Relaxed surfaces of Cr3Ru2GeHg (P4/nmm)

Miller indices refer to the conventional cell with roughly a = 4.1 Å, c = 12.3 Å. A slab's termination, or an adsorbate's site, needn't be the most stable one. Unless it was free, the lattice is the bulk crystal's, which may come from another functional.

A (001) slab (6 Cr, 2 Ge, 2 Hg and 4 Ru atoms, net moment 3.9 μB), relaxed in r2SCAN:
14
Lattice="4.1484 0 0 0 4.1484 0 0 0 24.4758" pbc="T T F"
Hg 3.111 3.111 7.287
Ge 1.037 1.037 7.694
Ru 3.111 1.037 9.3
Ru 1.037 3.111 9.3
Cr 3.111 3.111 10.745
Cr 1.037 1.037 10.802
Cr 3.111 1.037 12.238
Cr 1.037 3.111 12.238
Cr 1.037 1.037 13.731
Cr 3.111 3.111 13.674
Ru 3.111 1.037 15.175
Ru 1.037 3.111 15.175
Ge 3.111 3.111 16.782
Hg 1.037 1.037 17.189

A (001) slab (12 Cr, 4 Ge, 4 Hg and 8 Ru atoms, net moment 5.6 μB), relaxed in r2SCAN:
28
Lattice="4.1484 0 0 0 8.2968 0 0 0 28.6745" pbc="T T F"
Hg 1.037 1.025 7.26
Hg 3.111 1.036 9.387
Ge 1.037 3.243 9.964
Ge 1.037 7.129 9.97
Ru 1.037 1.039 11.42
Ru 3.111 3.112 11.424
Ru 3.111 7.26 11.429
Ru 1.037 5.184 11.471
Cr 3.111 1.041 12.848
Cr 3.111 5.183 12.847
Cr 1.037 3.097 12.929
Cr 1.037 7.275 12.931
Cr 1.037 1.042 14.339
Cr 3.111 3.117 14.327
Cr 1.037 5.18 14.347
Cr 3.111 7.255 14.336
Cr 3.111 1.022 15.744
Cr 3.111 5.2 15.746
Cr 1.037 3.114 15.827
Cr 1.037 7.256 15.827
Ru 1.037 1.037 17.246
Ru 3.111 3.113 17.203
Ru 1.037 5.185 17.251
Ru 3.111 7.257 17.254
Ge 3.111 1.167 18.704
Ge 3.111 5.054 18.71
Hg 1.037 7.26 19.287
Hg 3.111 7.272 21.414
